Relaxed surfaces of BNH2O (P21/m)

Miller indices refer to the conventional cell with roughly a = 2.5 Å, b = 6.3 Å, c = 5.2 Å, beta = 100.1°. A slab's termination, or an adsorbate's site, needn't be the most stable one. Unless it was free, the lattice is the bulk crystal's, which may come from another functional.

A (011) slab (6 B, 12 H, 6 N and 6 O atoms), relaxed in r2SCAN+rVV10 with the first 12 atoms held:
30
Lattice="2.5474 0 0 -0.8288 8.2037 0 0 0 25.3643" pbc="T T F"
H -0.199 6.132 10.635
H 1.918 2.072 10.685
N -0.192 6.784 11.406
B 1.082 7.214 11.914
H 0.703 3.298 12.135
O -0.217 3.513 12.389
O 1.107 8.111 12.976
H 1.015 0.123 13.23
B -0.192 4.411 13.45
N 1.082 4.841 13.958
H 2.348 1.349 14.68
H 1.089 5.493 14.729
H 0.497 2.942 7.057
N 0.498 3.86 7.476
H 1.508 0.399 7.693
B 1.771 4.449 7.788
O 0.602 0.62 7.99
O 1.811 5.68 8.424
H 0.911 6.054 8.509
B 0.639 1.26 9.221
N 1.912 1.574 9.807
N 2.354 1.847 15.557
B 1.079 2.161 16.143
H -0.021 5.571 16.855
O 1.626 5.944 16.94
O 1.116 2.801 17.374
B 1.666 7.176 17.576
H 0.211 3.021 17.672
N 0.392 7.765 17.888
H 1.221 0.479 18.308

A (001) slab (6 B, 12 H, 6 N and 6 O atoms), relaxed in r2SCAN+rVV10:
30
Lattice="2.5474 0 0 0 6.2639 0 0 0 27.8582" pbc="T T F"
H 1.502 1.566 6.541
O 0.591 1.566 6.897
H 0.632 4.698 7.271
B 0.626 1.566 8.283
N 0.634 4.698 8.279
B 1.908 4.698 8.945
N 1.899 1.566 8.952
H 1.906 1.566 9.961
O 1.934 4.698 10.333
H 1.015 4.698 10.668
H 0.699 1.566 11.879
O 2.327 1.566 12.214
H 2.35 4.698 12.579
B 2.353 1.566 13.604
N 2.357 4.698 13.589
N 1.08 1.566 14.269
B 1.084 4.698 14.255
H 1.087 1.566 15.279
O 1.11 4.698 15.645
H 0.19 4.698 15.979
H 2.423 1.566 17.19
O 1.503 1.566 17.525
H 1.531 4.698 17.897
B 1.53 1.566 18.914
N 1.538 4.698 18.907
N 0.256 1.566 19.579
B 0.264 4.698 19.575
H 0.258 1.566 20.587
O 0.299 4.698 20.961
H 1.935 4.698 21.317
